Relaxed structures from a DFT study of a free-standing (101) film of 6 cation layers cut from tetragonal (P42/nmc) Hf0.5Zr0.5O2; indexed on a 3.6 × 3.6 × 5.2 Å cell, Hf and Zr in alternate planes, bare, doped with 2 La for Hf and 1 O vacancy per 45 Å² cell

They can include metastable forms, forms that only their symmetry keeps from distorting, and reference structures, such as a clean host or a free molecule. Many lattices were held, and may come from another functional. Learned potentials proposed many of the starting structures, and made any amorphous part.

A film (10 Hf, 2 La, 47 O and 12 Zr atoms), relaxed in r2SCAN+rVV10:
71
Lattice="7.1594 0 0 3.5797 6.2971 0 0 0 30.6" pbc="T T F"
O 3.554 0.272 6.983
O 7.109 0.27 6.981
O 5.348 3.771 7.169
O 8.928 3.758 7.176
Hf 3.56 4.684 7.809
Hf 7.134 4.684 7.809
Zr 5.362 1.432 7.888
Zr 1.784 1.462 7.896
O 3.567 2.357 8.475
O 7.14 2.355 8.473
O 5.339 5.869 8.71
O 8.919 5.86 8.723
O 3.558 4.476 9.874
O 7.128 4.475 9.874
O 1.772 1.709 10.118
O 5.352 1.699 10.128
Hf 3.565 2.592 10.717
Hf 7.139 2.591 10.716
Zr 5.349 5.701 10.763
Zr 8.929 5.71 10.782
O 3.552 0.295 11.361
O 7.146 0.294 11.363
O 5.345 3.809 11.606
O 8.926 3.805 11.601
O 3.563 2.398 12.798
O 7.132 2.398 12.797
O 5.35 5.932 13.106
O 8.928 5.962 13.092
Hf 3.55 0.527 13.673
Hf 7.148 0.527 13.672
Zr 8.928 3.645 13.683
Zr 5.349 3.683 13.7
O 3.538 4.525 14.296
O 7.159 4.523 14.3
O 1.767 1.772 14.535
O 5.349 1.763 14.532
O 3.492 0.338 15.742
O 7.205 0.337 15.744
O 8.931 3.85 16.047
O 5.348 3.981 16.003
Zr 1.771 1.616 16.639
Zr 5.351 1.579 16.559
Hf 3.536 4.751 16.638
Hf 7.164 4.75 16.639
O 3.621 2.51 17.17
O 7.08 2.514 17.165
O 8.926 5.981 17.355
O 5.352 6.009 17.591
O 3.376 4.578 18.784
O 7.326 4.574 18.788
O 5.355 1.692 18.866
O 1.768 2.155 18.853
Hf 3.621 2.617 19.495
Hf 7.079 2.619 19.503
Zr 8.932 5.949 19.499
Zr 5.351 5.723 19.643
O 3.501 0.536 20.043
O 7.205 0.537 20.056
O 5.345 3.743 20.296
O 3.2 2.827 21.444
O 7.47 2.845 21.461
O 8.931 5.507 21.522
O 5.362 5.806 21.735
Zr 5.38 3.834 22.514
La 3.559 0.624 22.686
La 7.153 0.611 22.687
Zr 8.941 3.69 22.747
O 5.359 1.966 23.243
O 3.637 4.545 23.428
O 7.087 4.557 23.444
O 1.774 1.872 23.619

A film (10 Hf, 2 La, 47 O and 12 Zr atoms), relaxed in r2SCAN+rVV10:
71
Lattice="7.1594 0 0 3.5797 6.2971 0 0 0 30.6" pbc="T T F"
O 3.581 0.223 6.981
O 7.143 0.221 6.978
O 5.382 3.719 7.168
O 8.96 3.711 7.173
Hf 3.591 4.635 7.807
Hf 7.168 4.635 7.806
Zr 1.819 1.408 7.893
Zr 5.398 1.387 7.887
O 3.6 2.308 8.472
O 7.174 2.305 8.473
O 5.369 5.819 8.709
O 8.952 5.813 8.72
O 3.588 4.426 9.873
O 7.162 4.426 9.871
O 1.807 1.659 10.117
O 5.384 1.652 10.126
Hf 3.598 2.543 10.715
Hf 7.173 2.543 10.715
Zr 5.38 5.653 10.761
Zr 8.96 5.662 10.778
O 3.584 0.244 11.361
O 7.178 0.246 11.36
O 5.378 3.761 11.605
O 8.955 3.757 11.6
O 3.594 2.349 12.796
O 7.164 2.349 12.797
O 5.38 5.884 13.106
O 8.961 5.914 13.092
Hf 3.582 0.478 13.673
Hf 7.18 0.478 13.673
Zr 5.382 3.634 13.699
Zr 8.96 3.597 13.682
O 3.57 4.474 14.299
O 7.191 4.476 14.297
O 1.801 1.724 14.536
O 5.379 1.714 14.533
O 3.524 0.289 15.744
O 7.237 0.289 15.744
O 8.959 3.802 16.049
O 5.381 3.933 16.004
Zr 5.381 1.531 16.561
Zr 1.801 1.568 16.64
Hf 3.566 4.701 16.64
Hf 7.194 4.702 16.641
O 3.651 2.464 17.169
O 7.11 2.463 17.17
O 8.961 5.933 17.357
O 5.38 5.961 17.593
O 3.405 4.528 18.789
O 7.356 4.528 18.788
O 5.379 1.644 18.869
O 1.801 2.107 18.855
Hf 3.65 2.571 19.503
Hf 7.109 2.57 19.501
Zr 8.959 5.901 19.502
Zr 5.378 5.676 19.646
O 3.526 0.489 20.054
O 7.231 0.488 20.051
O 5.381 3.696 20.299
O 3.249 2.791 21.458
O 7.518 2.786 21.453
O 8.959 5.459 21.524
O 5.376 5.759 21.738
Zr 5.372 3.787 22.518
La 3.581 0.569 22.688
La 7.174 0.572 22.69
Zr 8.956 3.643 22.75
O 5.378 1.919 23.245
O 3.653 4.505 23.441
O 7.102 4.503 23.437
O 1.799 1.825 23.622

A film (10 Hf, 2 La, 47 O and 12 Zr atoms), relaxed in r2SCAN+rVV10:
71
Lattice="7.1594 0 0 3.5797 6.2971 0 0 0 30.7" pbc="T T F"
O 3.54 0.282 7.023
O 7.102 0.282 7.022
O 5.335 3.779 7.213
O 8.914 3.773 7.216
Zr 5.347 1.448 7.93
Zr 1.766 1.468 7.934
Hf 3.545 4.696 7.851
Hf 7.122 4.696 7.85
O 3.551 2.367 8.514
O 7.128 2.366 8.515
O 5.326 5.88 8.752
O 8.907 5.873 8.764
O 3.544 4.487 9.916
O 7.115 4.487 9.915
O 1.759 1.72 10.161
O 5.339 1.714 10.167
Hf 3.551 2.603 10.756
Hf 7.127 2.603 10.759
Zr 5.337 5.715 10.805
Zr 8.915 5.723 10.823
O 3.54 0.306 11.403
O 7.133 0.306 11.401
O 5.331 3.822 11.648
O 8.909 3.818 11.643
O 3.545 2.41 12.837
O 7.114 2.409 12.841
O 5.338 5.945 13.147
O 8.915 5.976 13.139
Hf 3.536 0.543 13.72
Hf 7.137 0.538 13.717
Zr 5.338 3.695 13.737
Zr 8.922 3.658 13.725
O 3.531 4.536 14.337
O 7.147 4.533 14.346
O 1.753 1.788 14.579
O 5.321 1.779 14.578
O 3.452 0.352 15.791
O 7.192 0.354 15.777
O 8.927 3.856 16.09
O 5.336 3.986 16.06
Zr 5.338 1.616 16.607
Zr 1.763 1.633 16.686
Hf 3.532 4.775 16.69
Hf 7.165 4.756 16.665
O 3.603 2.517 17.249
O 7.079 2.519 17.217
O 8.908 6.002 17.36
O 5.281 6.04 17.649
O 3.331 4.599 18.824
O 7.315 4.59 18.784
O 5.366 1.698 18.918
O 1.748 2.158 18.972
Zr 8.899 5.936 19.492
Hf 3.632 2.64 19.588
Hf 7.053 2.664 19.568
Zr 5.331 5.776 19.698
O 3.49 0.563 20.063
O 5.35 3.808 20.239
O 7.137 0.531 20.279
O 8.74 5.233 21.359
O 7.441 2.746 21.559
O 3.325 2.779 21.599
O 5.369 5.88 21.798
Zr 7.347 0.695 22.543
La 3.661 0.515 22.741
La 5.364 3.744 22.763
Zr 8.94 3.758 22.789
O 5.66 1.477 23.293
O 3.361 5.005 23.394
O 1.63 1.699 23.542
O 7.36 4.636 23.678

A film (10 Hf, 2 La, 47 O and 12 Zr atoms), relaxed in r2SCAN+rVV10:
71
Lattice="7.1594 0 0 3.5797 6.2971 0 0 0 30.9" pbc="T T F"
O 6.615 6.018 6.998
O 7.103 0.29 7.08
O 9.114 3.536 7.217
O 5.321 3.516 7.614
Zr 1.882 1.129 7.858
Hf 7.352 4.402 7.963
Hf 3.546 4.656 8.007
Zr 5.645 1.46 8.182
O 7.411 2.346 8.745
O 8.904 5.73 8.679
O 3.6 1.669 8.8
O 4.868 5.925 9.137
O 3.11 4.02 9.906
O 7.096 4.565 9.974
O 5.631 1.478 10.285
O 1.783 1.609 10.913
Hf 3.764 2.348 10.91
Zr 9.026 5.559 10.852
Hf 7.232 2.687 11.012
Zr 5.548 5.767 11.105
O 5.335 3.729 11.605
O 3.826 0.315 11.661
O 3.571 5.935 11.806
O 8.436 4.004 12.078
O 6.677 2.023 12.886
O 3.515 2.565 12.949
O 5.604 5.797 13.282
Zr 5.424 3.578 13.797
Hf 7.336 0.369 13.919
O 8.917 5.931 13.893
Hf 3.616 0.699 13.998
Zr 9.118 3.781 14.075
O 1.739 1.76 14.6
O 3.801 4.618 14.628
O 7.134 3.965 14.76
O 4.848 2.024 15.05
O 3.069 0.058 15.877
O 7.097 0.574 15.942
O 9.167 3.812 16.255
Zr 1.827 1.591 16.819
O 5.327 3.962 16.838
Hf 7.319 4.684 16.856
Zr 5.503 1.826 17.036
Hf 3.606 5 16.99
O 8.869 6.081 17.523
O 7.35 2.648 17.598
O 3.548 2.002 17.752
O 1.219 0.039 18.07
O 3.067 4.378 18.872
O 7.063 4.898 18.887
O 5.575 1.85 19.239
Zr 8.955 5.952 19.676
O 1.711 1.985 19.783
Hf 3.691 2.667 19.926
Hf 7.166 3.078 19.899
Zr 5.437 6.11 20.09
O 3.739 0.606 20.524
O 5.251 4.032 20.52
O 6.977 0.161 20.793
O 8.454 4.474 21.006
O 7.104 2.6 21.892
O 3.362 2.74 21.99
O 5.418 6.096 22.203
Zr 7.208 0.755 22.87
Zr 8.802 3.71 22.886
La 5.263 3.838 22.967
La 3.534 0.685 23.433
O 3.099 5.091 23.458
O 5.581 1.565 23.778
O 7.318 4.704 23.823
O 1.506 1.862 23.902

A film (10 Hf, 2 La, 47 O and 12 Zr atoms), relaxed in r2SCAN+rVV10:
71
Lattice="7.1594 0 0 3.5797 6.2971 0 0 0 30.7" pbc="T T F"
O 3.58 0.281 7.006
O 7.138 0.276 7.037
O 5.339 3.773 7.203
O 8.943 3.761 7.21
Hf 3.564 4.681 7.838
Zr 5.344 1.433 7.923
Zr 1.764 1.463 7.935
Hf 7.139 4.691 7.853
O 3.563 2.344 8.541
O 7.133 2.385 8.481
O 5.381 5.868 8.747
O 8.907 5.859 8.755
O 3.561 4.49 9.893
O 7.144 4.475 9.933
O 1.744 1.709 10.149
O 5.374 1.691 10.157
Hf 7.134 2.595 10.744
Hf 3.564 2.589 10.751
Zr 5.349 5.7 10.802
Zr 8.933 5.708 10.815
O 3.552 0.336 11.343
O 7.149 0.266 11.449
O 5.31 3.802 11.627
O 8.973 3.794 11.636
O 7.115 2.414 12.801
O 3.592 2.394 12.874
O 5.392 5.91 13.132
O 8.89 5.95 13.114
Hf 3.554 0.526 13.691
Hf 7.151 0.515 13.712
Zr 8.928 3.646 13.715
Zr 5.349 3.655 13.73
O 3.539 4.58 14.249
O 7.157 4.466 14.413
O 1.69 1.752 14.536
O 5.451 1.742 14.601
O 3.518 0.382 15.698
O 7.241 0.291 15.852
O 5.266 3.941 16.029
O 9.014 3.826 16.051
Zr 1.768 1.594 16.63
Zr 5.363 1.592 16.644
Hf 7.137 4.722 16.636
Hf 3.525 4.735 16.658
O 7.124 2.572 17.005
O 3.583 2.431 17.347
O 8.812 5.95 17.406
O 5.658 6.019 17.58
O 3.698 4.777 18.751
O 7.03 4.442 18.924
O 1.483 1.653 19.025
O 5.616 1.778 19.115
Zr 5.35 5.789 19.586
La 8.926 5.831 19.738
La 3.55 2.623 19.791
Zr 7.168 2.677 20.005
O 8.874 3.739 20.771
O 0.276 0.297 20.907
O 3.238 0.335 20.863
O 5.357 3.993 20.94
O 7.187 2.558 22.182
O 8.89 5.807 22.267
O 3.41 2.575 22.354
Zr 8.898 3.85 22.737
Hf 7.068 0.536 22.883
Hf 3.574 0.559 22.886
Zr 5.303 3.569 22.926
O 3.706 4.811 23.503
O 6.931 4.778 23.504
O 1.734 0.897 23.623
O 5.342 1.573 23.694

A film (10 Hf, 2 La, 47 O and 12 Zr atoms), relaxed in r2SCAN+rVV10:
71
Lattice="7.1594 0 0 3.5797 6.2971 0 0 0 30.6" pbc="T T F"
O 3.601 0.32 7.025
O 7.203 0.326 6.981
O 5.405 3.806 7.186
O 8.955 3.813 7.182
Hf 3.6 4.736 7.834
Hf 7.183 4.721 7.816
Zr 1.799 1.478 7.906
Zr 5.377 1.5 7.914
O 3.595 2.437 8.455
O 7.177 2.384 8.526
O 5.359 5.898 8.733
O 9.012 5.909 8.726
O 3.599 4.518 9.921
O 7.187 4.536 9.868
O 1.838 1.735 10.13
O 5.356 1.739 10.13
Hf 3.594 2.637 10.72
Hf 7.179 2.631 10.729
Zr 5.39 5.74 10.792
Zr 8.969 5.739 10.787
O 7.178 0.386 11.319
O 3.599 0.303 11.435
O 5.445 3.833 11.608
O 8.918 3.831 11.609
O 3.601 2.466 12.776
O 7.179 2.437 12.859
O 5.336 5.953 13.098
O 9.021 5.952 13.098
Hf 3.599 0.554 13.67
Hf 7.178 0.569 13.668
Zr 5.392 3.676 13.708
Zr 8.965 3.677 13.709
O 7.178 4.625 14.231
O 3.599 4.485 14.427
O 1.9 1.768 14.528
O 5.299 1.767 14.529
O 7.18 0.419 15.682
O 3.599 0.351 15.8
O 5.49 3.859 16.02
O 8.868 3.861 16.02
Zr 1.822 1.595 16.615
Zr 5.375 1.596 16.616
Hf 3.599 4.752 16.601
Hf 7.178 4.799 16.616
O 3.598 2.585 17.062
O 7.179 2.379 17.385
O 5.258 5.969 17.418
O 9.1 5.97 17.418
O 7.179 4.604 18.71
O 3.599 4.476 18.921
O 1.921 1.869 18.951
O 5.275 1.872 18.953
Zr 7.179 2.696 19.512
Zr 3.596 2.671 19.817
La 5.379 5.824 19.765
La 8.979 5.826 19.764
O 3.598 0.729 20.674
O 5.715 3.607 20.835
O 8.65 3.606 20.832
O 7.179 0.918 20.882
O 3.602 2.803 22.016
O 5.542 5.875 22.332
O 8.817 5.875 22.329
Hf 3.6 0.852 22.64
Zr 5.369 3.826 22.843
Zr 8.992 3.825 22.842
Hf 7.179 0.53 22.87
O 1.653 1.776 23.438
O 5.547 1.775 23.44
O 7.181 4.097 23.619
O 3.599 4.844 23.618

A film (10 Hf, 2 La, 47 O and 12 Zr atoms), relaxed in r2SCAN+rVV10:
71
Lattice="7.1594 0 0 3.5797 6.2971 0 0 0 30.8" pbc="T T F"
O 3.749 1.117 6.975
O 9.102 3.936 7.183
O 7.153 0.495 7.316
O 5.388 3.763 7.374
Hf 3.632 4.822 7.94
Zr 2.019 1.609 8.013
Zr 5.416 1.638 7.977
Hf 7.278 4.592 8.117
O 5.791 5.987 8.632
O 7.41 2.679 8.675
O 8.735 5.895 8.818
O 3.509 2.715 8.937
O 3.752 5.07 9.944
O 5.548 1.738 10.095
O 1.734 1.512 10.345
O 7.076 4.582 10.281
Hf 7.233 2.585 10.913
Zr 5.437 5.783 10.894
Zr 9.031 5.79 10.885
Hf 3.638 2.551 10.973
O 9.205 3.802 11.483
O 3.789 0.586 11.557
O 7.017 0.499 11.806
O 5.183 3.668 11.761
O 7.327 2.739 12.984
O 5.51 5.907 12.979
O 3.405 2.485 13.251
O 8.828 5.664 13.289
Zr 5.369 3.641 13.837
Zr 8.953 3.673 13.838
Hf 3.578 0.481 13.884
Hf 7.157 0.465 13.88
O 5.501 1.643 14.418
O 3.768 4.792 14.523
O 6.933 4.669 14.699
O 1.64 1.392 14.754
O 9.007 3.746 15.857
O 3.765 0.5 15.994
O 6.87 0.383 16.173
O 5.227 3.496 16.199
Zr 1.736 1.483 16.797
Zr 5.32 1.564 16.787
Hf 7.099 4.649 16.773
Hf 3.526 4.665 16.806
O 5.381 5.755 17.226
O 7.279 2.651 17.471
O 3.316 2.583 17.574
O 8.832 5.353 17.699
O 5.321 1.337 18.908
O 3.678 4.847 19.046
O 6.916 4.82 19.138
O 1.688 1.211 19.247
Zr 8.867 5.686 19.722
La 3.498 2.525 19.939
La 7.08 2.54 19.949
Zr 5.291 5.668 20.027
O 5.268 3.725 20.904
O 3.829 0.288 21.021
O 6.77 0.255 21.019
O 8.888 3.927 21.053
O 5.304 5.809 22.215
O 3.622 2.546 22.524
O 6.97 2.548 22.489
Zr 5.291 3.837 22.867
Hf 3.475 0.514 23.016
Hf 7.118 0.511 23.009
Zr 8.876 3.507 23.064
O 3.369 4.786 23.629
O 7.228 4.78 23.632
O 5.299 0.801 23.758
O 1.71 1.49 23.825

A film (10 Hf, 2 La, 47 O and 12 Zr atoms), relaxed in r2SCAN+rVV10:
71
Lattice="7.1594 0 0 3.5797 6.2971 0 0 0 31.2" pbc="T T F"
O 3.749 1.325 7.021
O 8.917 3.739 7.134
O 7.214 0.361 7.267
O 5.305 3.73 7.581
Zr 5.523 1.456 7.954
Zr 1.988 1.572 7.99
Hf 3.432 4.676 8.008
Hf 7.196 4.408 8.21
O 8.751 5.734 8.66
O 7.31 2.46 8.766
O 6.028 6.076 8.818
O 3.092 2.904 9.151
O 3.731 5.372 9.925
O 5.307 1.582 10.007
O 7.198 4.401 10.318
O 1.57 1.463 10.754
Zr 8.943 5.657 10.827
Zr 5.517 5.67 10.942
Hf 6.938 2.363 11.021
Hf 3.5 2.421 11.11
O 3.708 0.411 11.603
O 5.195 3.615 11.577
O 9.385 3.942 11.779
O 6.368 0.528 12.133
O 5.244 6.019 13.046
O 7.342 2.51 13.091
O 3.506 2.426 13.23
O 7.65 4.983 13.64
Zr 9.003 3.556 13.952
La 5.454 3.741 13.983
Zr 3.477 0.531 14.053
Hf 7.194 0.594 14.063
O 3.365 4.862 14.489
O 5.296 1.276 14.817
O 1.747 1.597 14.867
O 6.594 6.026 15.926
O 8.549 3.824 16.093
O 7.142 0.513 16.257
O 5.608 3.549 16.417
Zr 1.79 1.298 17.02
La 3.473 4.573 16.994
Zr 5.54 1.579 17.14
O 3.57 2.134 17.131
Hf 7.118 4.608 17.316
O 7.363 2.41 17.929
O 8.676 5.952 18.028
O 5.398 5.797 18.126
O 3.146 4.155 19.249
O 5.296 2.131 19.322
O 7.089 4.46 19.49
O 2.009 1.646 19.573
Hf 7.291 2.423 20.056
Zr 9.005 5.466 20.133
O 7.125 0.302 20.197
Zr 5.498 5.847 20.216
Hf 3.655 2.589 20.38
O 3.799 0.391 20.864
O 8.782 3.612 21.219
O 4.931 4.117 21.273
O 6.617 2.204 22.013
O 1.774 0.21 22.381
O 9.191 5.844 22.378
O 3.499 2.426 22.504
Hf 3.831 0.401 22.944
Zr 5.318 3.513 23.19
Zr 9.075 3.757 23.237
Hf 7.197 0.716 23.285
O 7.088 4.712 23.577
O 3.709 4.67 23.947
O 5.273 1.523 24.077
O 8.298 2.159 24.179

A film (10 Hf, 2 La, 47 O and 12 Zr atoms), relaxed in r2SCAN+rVV10:
71
Lattice="7.1594 0 0 3.5797 6.2971 0 0 0 31.3" pbc="T T F"
O 3.85 0.329 7.021
O 5.082 4.436 7.163
O 8.799 3.673 7.29
O 7.073 0.458 7.652
Hf 6.867 4.921 7.941
Hf 3.326 4.64 8.051
Zr 5.204 1.214 8.246
Zr 1.437 1.834 8.246
O 3.586 2.547 8.67
O 6.697 2.843 8.726
O 8.672 5.59 9.018
O 5.825 6.168 9.209
O 1.542 2.388 10.129
O 3.63 4.751 10.091
O 5.295 1.4 10.381
Hf 3.526 2.59 10.815
Hf 6.888 2.582 11.112
O 7.287 4.649 11.103
Zr 9.147 5.584 11.173
Zr 5.41 5.63 11.251
O 7.357 0.602 11.646
O 3.153 0.871 11.776
O 5.099 3.541 11.802
O 2.406 3.694 12.14
O 7.085 2.712 13.169
O 9.209 5.919 13.266
O 5.175 5.646 13.469
La 3.614 0.655 14.137
Hf 7.255 0.768 14.08
Zr 8.959 3.783 14.094
Zr 5.617 3.775 14.388
O 1.745 1.855 14.605
O 3.636 3.884 14.817
O 5.533 1.74 14.939
O 7.357 4.742 14.852
O 7.352 0.437 16.085
O 3.456 0.478 16.471
O 5.733 3.741 16.503
O 8.721 3.559 16.766
Zr 5.482 1.553 17.121
La 3.621 4.674 17.296
Hf 7.242 4.907 17.385
Zr 1.863 1.6 17.516
O 3.833 2.394 18.036
O 8.924 6.011 18.073
O 7.069 2.023 18.206
O 5.484 5.881 18.286
O 7.32 4.46 19.378
O 1.909 1.887 19.589
O 3.478 4.519 19.708
O 5.4 1.51 20.011
Hf 3.71 2.539 20.32
Hf 7.2 2.528 20.39
Zr 5.437 5.601 20.382
Zr 8.983 5.713 20.4
O 3.498 0.312 21.01
O 0.232 0.399 20.996
O 5.505 3.724 21.096
O 8.699 3.778 21.356
O 3.623 2.487 22.34
O 6.972 2.32 22.543
O 9.019 6.059 22.513
O 5.429 5.696 22.646
Hf 7.337 0.362 23.155
Hf 3.631 0.566 23.214
Zr 5.366 3.492 23.311
Zr 8.904 3.591 23.352
O 3.502 4.606 23.948
O 1.809 1.566 23.997
O 7.237 4.569 23.991
O 4.996 1.729 24.279
